Relaxed structures from a DFT study of B on C's site at the 90° Shockley partial in C (Fd-3m)

They can include metastable forms and reference structures, such as a clean host or a free molecule. Learned potentials proposed many of the starting structures, and made any amorphous part.

The defect in the dipole's cell (BC575, charge -1), relaxed in r2SCAN:
576
Lattice="12.3639 -12.4029 0.0097 13.8274 12.4029 -0.0127 0 0 10.0687" pbc="T T T"
C 12.922 -10.568 0.016
C 14.334 -10.037 0.017
C 9.91 -8.523 0.012
C 14.276 -8.492 0.012
C 11.361 -7.992 0.012
C 15.7 -7.96 0.009
C 6.918 -6.467 0.011
C 11.339 -6.439 0.009
C 15.688 -6.434 0.008
C 12.799 -5.924 0.009
C 12.82 -4.379 0.008
C 17.148 -4.409 0.007
C 14.287 -3.871 0.007
C 18.594 -3.925 0.019
C 5.4 -3.849 0.003
C 9.897 -3.842 0.005
C 18.634 -2.397 0.028
C 22.827 -2.426 0
C 9.961 -2.288 0.008
C 14.358 -2.328 0.005
C 2.358 -1.814 0.016
C 11.48 -1.789 0.007
C 2.193 -0.246 0.033
C 11.632 -0.244 0.017
C 0.704 0.264 0.015
C 4.979 0.317 0.046
C 13.119 0.261 0.003
C 13.255 1.806 0.005
C 22.376 1.766 -0.001
C 4.833 1.892 0.007
C 8.998 1.929 0.018
C 14.744 2.313 0.002
C 23.811 2.327 0.008
C 10.431 2.376 0.007
C 19.255 3.812 0.023
C 10.486 3.901 0.005
C 14.816 3.859 0.003
C 20.753 4.345 0.003
C 11.934 4.395 0.003
C 16.301 4.365 0.003
C 7.638 5.946 -0.002
C 11.955 5.926 0.003
C 16.317 5.922 0.002
C 9.08 6.435 0.012
C 13.4 6.44 0.001
C 17.788 6.444 0.004
C 9.077 7.943 0.025
C 13.382 7.982 -0.001
C 17.766 8.009 -0.002
C 10.503 8.46 -0.001
C 14.82 8.506 -0.002
C 14.755 10.053 -0.002
C 11.855 10.541 -0.01
C 20.077 -1.943 0.122
C 19.223 2.239 0.059
C 8.776 0.447 0.174
C 20.405 -0.469 0.407
C 7.273 0.457 0.843
C 21.896 -0.451 1.088
C 6.946 1.944 1.139
C 7.662 -3.814 1.234
C 7.674 -2.233 1.204
C 9.264 -1.74 1.25
C 18.101 -0.318 1.231
C 15.298 0.242 1.24
C 24.737 0.245 1.248
C 8.327 2.475 1.249
C 5.481 4.459 1.231
C 10.75 -10.587 1.27
C 12.175 -10.052 1.274
C 12.106 -8.505 1.27
C 16.424 -8.469 1.262
C 9.145 -8.028 1.269
C 13.543 -7.981 1.27
C 9.127 -6.451 1.265
C 13.525 -6.439 1.268
C 17.842 -6.439 1.255
C 19.285 -5.956 1.266
C 6.178 -5.939 1.27
C 10.602 -5.926 1.268
C 14.971 -5.924 1.266
C 19.292 -4.457 1.277
C 10.618 -4.365 1.267
C 14.993 -4.39 1.265
C 6.169 -4.348 1.26
C 20.723 -3.972 1.316
C 12.104 -3.86 1.267
C 16.445 -3.892 1.264
C 16.507 -2.354 1.261
C 3.128 -2.321 1.275
C 12.173 -2.313 1.268
C 17.957 -1.879 1.269
C 22.118 -1.948 1.261
C 4.588 -1.761 1.283
C 13.664 -1.807 1.263
C 13.801 -0.262 1.256
C 4.435 -0.199 1.343
C 9.517 -0.19 1.312
C 2.889 0.293 1.304
C 10.975 0.282 1.283
C 19.887 1.701 1.336
C 11.103 1.831 1.269
C 15.445 1.786 1.257
C 2.712 1.856 1.269
C 21.532 2.217 1.264
C 12.567 2.329 1.265
C 16.967 2.277 1.258
C 4.099 2.404 1.26
C 17.028 3.837 1.261
C 21.49 3.815 1.259
C 12.637 3.871 1.263
C 8.347 3.96 1.258
C 18.525 4.347 1.275
C 9.785 4.425 1.263
C 14.103 4.379 1.261
C 9.8 5.935 1.268
C 14.125 5.925 1.26
C 18.53 5.926 1.267
C 11.237 6.439 1.263
C 15.585 6.442 1.259
C 11.224 7.964 1.262
C 15.564 7.995 1.258
C 12.648 8.492 1.257
C 17.019 8.528 1.258
C 12.589 10.033 1.252
C 14.001 10.567 1.255
C 13.851 12.138 1.255
C 20.721 -2.479 1.353
C 19.554 0.157 1.463
C 7.371 -0.159 2.317
C 22.488 0.197 2.441
C 6.205 2.47 2.435
C 12.925 -10.568 2.532
C 14.336 -10.034 2.535
C 9.903 -8.529 2.526
C 14.276 -8.493 2.529
C 11.358 -7.996 2.527
C 15.7 -7.967 2.525
C 6.917 -6.466 2.527
C 11.338 -6.442 2.526
C 15.687 -6.441 2.524
C 8.39 -5.925 2.521
C 12.798 -5.926 2.526
C 17.124 -5.938 2.518
C 12.82 -4.38 2.525
C 17.138 -4.427 2.523
C 8.395 -4.34 2.511
C 18.577 -3.962 2.528
C 14.286 -3.872 2.523
C 5.432 -3.818 2.523
C 9.891 -3.836 2.526
C 18.597 -2.476 2.537
C 22.825 -2.407 2.527
C 9.944 -2.278 2.53
C 14.356 -2.33 2.52
C 5.389 -2.22 2.515
C 2.35 -1.816 2.529
C 11.473 -1.786 2.532
C 15.821 -1.833 2.517
C 7.021 -1.698 2.451
C 15.948 -0.283 2.502
C 24.034 -0.294 2.482
C 2.187 -0.246 2.538
C 11.625 -0.243 2.546
C 17.407 0.189 2.473
C 0.709 0.265 2.522
C 13.122 0.262 2.53
C 17.655 1.739 2.537
C 13.257 1.806 2.524
C 22.333 1.76 2.499
C 4.808 1.942 2.526
C 8.966 1.878 2.517
C 14.746 2.312 2.519
C 23.795 2.319 2.51
C 10.416 2.353 2.524
C 10.478 3.89 2.522
C 14.817 3.86 2.519
C 6.202 3.966 2.473
C 20.754 4.345 2.524
C 11.93 4.388 2.521
C 16.303 4.366 2.519
C 7.632 4.454 2.509
C 11.953 5.922 2.52
C 16.32 5.927 2.518
C 7.639 5.953 2.521
C 9.082 6.435 2.532
C 13.399 6.438 2.518
C 17.795 6.453 2.52
C 9.079 7.94 2.546
C 13.381 7.98 2.516
C 17.776 8.028 2.516
C 10.5 8.466 2.525
C 14.818 8.504 2.515
C 14.751 10.051 2.513
C 11.849 10.546 2.507
C 19.979 -1.947 2.647
C 8.823 0.317 2.553
C 19.251 2.229 2.587
C 19.26 3.814 2.551
C 5.029 0.445 2.698
C 19.651 -0.459 2.941
C 6.52 0.453 3.376
C 18.147 -0.448 3.612
C 21.945 -0.318 3.739
C 6.849 1.933 3.671
C 10.738 -10.589 3.782
C 12.169 -10.054 3.787
C 12.103 -8.507 3.787
C 16.423 -8.464 3.788
C 9.156 -8.011 3.786
C 13.541 -7.983 3.787
C 9.134 -6.444 3.781
C 13.523 -6.441 3.785
C 17.844 -6.438 3.775
C 6.177 -5.941 3.786
C 10.605 -5.923 3.783
C 14.968 -5.928 3.783
C 19.286 -5.949 3.788
C 6.169 -4.351 3.779
C 10.621 -4.365 3.782
C 14.99 -4.396 3.783
C 19.293 -4.446 3.797
C 20.727 -3.958 3.82
C 12.106 -3.86 3.783
C 16.437 -3.903 3.781
C 7.657 -3.815 3.769
C 16.492 -2.378 3.779
C 3.118 -2.329 3.781
C 12.177 -2.314 3.784
C 7.666 -2.23 3.752
C 17.926 -1.93 3.768
C 22.091 -1.894 3.779
C 4.556 -1.762 3.779
C 13.667 -1.807 3.78
C 9.225 -1.741 3.809
C 13.805 -0.261 3.782
C 4.286 -0.192 3.841
C 15.292 0.243 3.769
C 24.73 0.245 3.753
C 2.84 0.287 3.806
C 10.926 0.289 3.818
C 11.093 1.831 3.788
C 15.441 1.789 3.779
C 2.707 1.859 3.786
C 12.564 2.327 3.781
C 16.96 2.286 3.777
C 21.581 2.29 3.79
C 4.1 2.419 3.786
C 8.291 2.394 3.759
C 17.024 3.842 3.779
C 21.522 3.847 3.781
C 8.329 3.923 3.768
C 12.636 3.871 3.779
C 18.523 4.349 3.791
C 9.776 4.407 3.779
C 14.102 4.378 3.777
C 5.484 4.455 3.752
C 9.794 5.925 3.785
C 14.124 5.924 3.776
C 18.529 5.928 3.781
C 11.236 6.432 3.778
C 15.584 6.44 3.776
C 11.224 7.958 3.777
C 15.563 7.993 3.773
C 12.648 8.491 3.774
C 17.015 8.525 3.773
C 12.59 10.035 3.769
C 14.003 10.568 3.77
C 13.856 12.138 3.76
C 20.717 -2.452 3.853
C 9.371 -0.195 3.858
C 20.124 1.725 3.855
C 20.495 0.176 3.989
C 6.428 -0.178 4.831
C 12.922 -10.568 5.049
C 9.908 -8.524 5.047
C 14.276 -8.492 5.046
C 11.36 -7.993 5.046
C 15.7 -7.96 5.043
C 6.918 -6.464 5.046
C 11.338 -6.44 5.044
C 15.688 -6.434 5.042
C 8.393 -5.928 5.038
C 12.798 -5.924 5.043
C 17.13 -5.928 5.036
C 12.82 -4.379 5.043
C 17.148 -4.409 5.041
C 8.4 -4.35 5.028
C 14.287 -3.872 5.041
C 5.4 -3.848 5.038
C 9.897 -3.843 5.04
C 22.824 -2.421 5.035
C 5.341 -2.292 5.028
C 9.961 -2.288 5.042
C 14.357 -2.328 5.039
C 2.358 -1.813 5.05
C 11.479 -1.789 5.041
C 15.829 -1.833 5.032
C 6.796 -1.724 4.962
C 15.997 -0.289 5.002
C 24.084 -0.287 5.014
C 17.552 0.193 4.963
C 22.637 0.191 4.981
C 0.704 0.265 5.05
C 13.118 0.26 5.038
C 17.694 1.74 5.009
C 13.254 1.806 5.039
C 22.365 1.763 5.042
C 4.833 1.893 5.041
C 14.742 2.313 5.035
C 23.805 2.329 5.038
C 10.431 2.376 5.041
C 6.207 2.45 4.968
C 19.264 3.816 5.048
C 10.486 3.901 5.04
C 14.815 3.859 5.036
C 6.198 3.956 5.001
C 20.754 4.349 5.04
C 7.631 4.444 5.024
C 11.933 4.395 5.037
C 16.3 4.366 5.036
C 7.638 5.947 5.033
C 11.955 5.926 5.037
C 16.317 5.923 5.035
C 9.08 6.436 5.046
C 13.4 6.44 5.035
C 17.787 6.446 5.037
C 13.382 7.982 5.033
C 17.766 8.011 5.032
C 10.502 8.462 5.032
C 14.82 8.506 5.033
C 14.755 10.053 5.032
C 11.853 10.543 5.024
C 14.334 -10.036 5.051
C 18.595 -3.924 5.053
C 18.633 -2.395 5.062
C 2.193 -0.246 5.067
C 11.631 -0.244 5.051
C 4.979 0.317 5.081
C 8.998 1.929 5.052
C 19.258 2.227 5.062
C 9.076 7.945 5.059
C 20.076 -1.934 5.15
C 8.776 0.447 5.208
C 20.404 -0.453 5.446
C 7.273 0.458 5.877
C 21.896 -0.446 6.125
C 7.674 -2.233 6.238
C 6.946 1.944 6.173
C 10.751 -10.586 6.303
C 12.175 -10.052 6.305
C 12.107 -8.504 6.304
C 16.424 -8.469 6.296
C 9.145 -8.027 6.305
C 13.543 -7.981 6.304
C 9.128 -6.451 6.3
C 13.525 -6.439 6.302
C 17.842 -6.439 6.289
C 19.285 -5.956 6.3
C 6.178 -5.939 6.304
C 10.602 -5.926 6.302
C 14.971 -5.924 6.3
C 19.292 -4.456 6.311
C 10.618 -4.365 6.301
C 14.993 -4.39 6.299
C 6.169 -4.348 6.294
C 20.723 -3.969 6.347
C 12.104 -3.86 6.302
C 16.445 -3.892 6.299
C 7.662 -3.814 6.268
C 16.507 -2.354 6.296
C 3.128 -2.321 6.309
C 12.173 -2.313 6.302
C 17.957 -1.879 6.304
C 22.116 -1.944 6.296
C 4.588 -1.761 6.317
C 13.665 -1.807 6.297
C 9.265 -1.74 6.284
C 13.802 -0.262 6.29
C 18.102 -0.318 6.268
C 9.517 -0.19 6.346
C 15.299 0.243 6.274
C 24.737 0.245 6.282
C 2.889 0.293 6.338
C 10.975 0.282 6.318
C 11.103 1.831 6.303
C 15.446 1.787 6.285
C 2.712 1.856 6.303
C 21.533 2.219 6.308
C 12.567 2.329 6.299
C 16.968 2.277 6.286
C 4.099 2.404 6.294
C 8.327 2.475 6.283
C 17.028 3.838 6.291
C 21.49 3.816 6.297
C 12.637 3.871 6.297
C 8.347 3.96 6.293
C 18.525 4.347 6.305
C 9.785 4.425 6.297
C 14.103 4.379 6.295
C 5.481 4.459 6.265
C 9.8 5.935 6.302
C 14.125 5.925 6.294
C 18.53 5.927 6.295
C 11.237 6.439 6.296
C 15.585 6.442 6.293
C 11.224 7.965 6.295
C 15.564 7.995 6.292
C 12.648 8.492 6.291
C 17.019 8.528 6.292
C 12.589 10.033 6.286
C 14 10.567 6.289
C 13.851 12.138 6.288
C 20.719 -2.474 6.386
C 4.435 -0.199 6.378
C 19.887 1.704 6.363
C 19.553 0.16 6.504
C 7.371 -0.159 7.351
C 8.395 -4.34 7.546
C 5.389 -2.22 7.549
C 7.021 -1.698 7.485
C 15.951 -0.281 7.537
C 24.033 -0.294 7.516
C 17.41 0.194 7.508
C 22.49 0.197 7.482
C 22.347 1.766 7.541
C 23.802 2.319 7.539
C 6.205 2.47 7.47
C 6.202 3.966 7.507
C 7.632 4.454 7.543
C 17.777 8.026 7.549
C 14.818 8.504 7.549
C 14.751 10.051 7.547
C 11.849 10.545 7.541
C 12.925 -10.568 7.565
C 14.335 -10.035 7.568
C 9.906 -8.527 7.561
C 14.276 -8.494 7.563
C 11.359 -7.995 7.561
C 15.7 -7.968 7.559
C 6.917 -6.468 7.561
C 11.339 -6.441 7.56
C 15.687 -6.442 7.558
C 8.391 -5.924 7.555
C 12.798 -5.925 7.56
C 17.123 -5.938 7.553
C 12.821 -4.38 7.559
C 17.138 -4.428 7.558
C 18.576 -3.962 7.562
C 14.287 -3.872 7.558
C 5.432 -3.819 7.558
C 9.892 -3.836 7.56
C 18.597 -2.478 7.572
C 22.826 -2.409 7.561
C 9.945 -2.278 7.565
C 14.357 -2.33 7.555
C 2.35 -1.816 7.563
C 11.473 -1.785 7.566
C 15.822 -1.831 7.551
C 2.187 -0.246 7.572
C 11.625 -0.243 7.58
C 0.709 0.264 7.556
C 8.823 0.317 7.588
C 13.123 0.262 7.564
C 17.654 1.75 7.558
C 13.259 1.806 7.557
C 4.808 1.942 7.56
C 8.967 1.878 7.551
C 19.216 2.244 7.591
C 14.749 2.312 7.551
C 10.417 2.353 7.559
C 19.249 3.813 7.575
C 10.478 3.89 7.556
C 14.818 3.859 7.552
C 20.753 4.343 7.56
C 11.93 4.388 7.555
C 16.303 4.365 7.552
C 11.953 5.922 7.554
C 16.32 5.926 7.551
C 7.639 5.953 7.555
C 9.082 6.436 7.565
C 13.399 6.438 7.552
C 17.795 6.45 7.553
C 9.079 7.94 7.579
C 13.381 7.98 7.55
C 10.501 8.466 7.558
C 19.977 -1.952 7.679
C 5.028 0.445 7.732
C 19.661 -0.463 7.983
C 6.52 0.453 8.411
C 18.154 -0.442 8.647
C 6.849 1.932 8.705
C 10.741 -10.59 8.817
C 12.17 -10.054 8.822
C 12.104 -8.506 8.821
C 16.422 -8.464 8.823
C 9.159 -8.002 8.82
C 13.541 -7.983 8.821
C 9.139 -6.441 8.816
C 13.523 -6.441 8.819
C 17.844 -6.439 8.809
C 6.177 -5.943 8.82
C 10.606 -5.919 8.818
C 14.968 -5.927 8.817
C 19.285 -5.949 8.822
C 6.168 -4.353 8.814
C 10.622 -4.364 8.817
C 14.99 -4.396 8.817
C 19.293 -4.447 8.831
C 12.106 -3.859 8.817
C 16.438 -3.902 8.815
C 7.657 -3.816 8.804
C 16.494 -2.376 8.814
C 3.118 -2.33 8.815
C 12.178 -2.314 8.818
C 7.666 -2.231 8.786
C 17.928 -1.927 8.803
C 22.098 -1.902 8.814
C 4.556 -1.762 8.813
C 13.668 -1.806 8.815
C 9.226 -1.741 8.843
C 13.806 -0.261 8.817
C 21.946 -0.334 8.777
C 15.293 0.244 8.803
C 24.731 0.245 8.788
C 2.84 0.287 8.841
C 11.094 1.832 8.822
C 15.444 1.79 8.813
C 2.707 1.859 8.821
C 12.566 2.327 8.815
C 16.961 2.288 8.811
C 21.614 2.301 8.82
C 4.099 2.419 8.821
C 8.291 2.394 8.793
C 17.024 3.842 8.814
C 21.535 3.847 8.814
C 8.329 3.923 8.802
C 12.636 3.871 8.813
C 18.521 4.347 8.825
C 9.776 4.407 8.813
C 14.103 4.378 8.811
C 5.484 4.455 8.786
C 9.794 5.926 8.818
C 14.125 5.924 8.811
C 18.529 5.925 8.815
C 11.236 6.432 8.812
C 15.585 6.439 8.81
C 11.224 7.957 8.811
C 15.563 7.992 8.808
C 12.648 8.491 8.808
C 17.015 8.523 8.807
C 12.591 10.035 8.803
C 14.003 10.567 8.804
C 13.856 12.137 8.795
C 20.727 -3.96 8.854
C 20.719 -2.457 8.887
C 4.286 -0.192 8.875
C 9.371 -0.195 8.892
C 10.927 0.289 8.852
B 20.116 1.721 8.887
C 20.518 0.143 9.032
C 6.428 -0.178 9.865
C 6.796 -1.725 9.997
C 15.999 -0.288 10.037
C 24.084 -0.289 10.049
C 17.552 0.199 9.998
C 22.638 0.188 10.013
C 6.207 2.45 10.002
C 6.197 3.956 10.035
C 8.393 -5.928 10.072
C 17.129 -5.928 10.071
C 8.4 -4.35 10.062
C 5.341 -2.293 10.062
C 15.83 -1.831 10.067
C 17.69 1.749 10.058
C 7.631 4.444 10.058
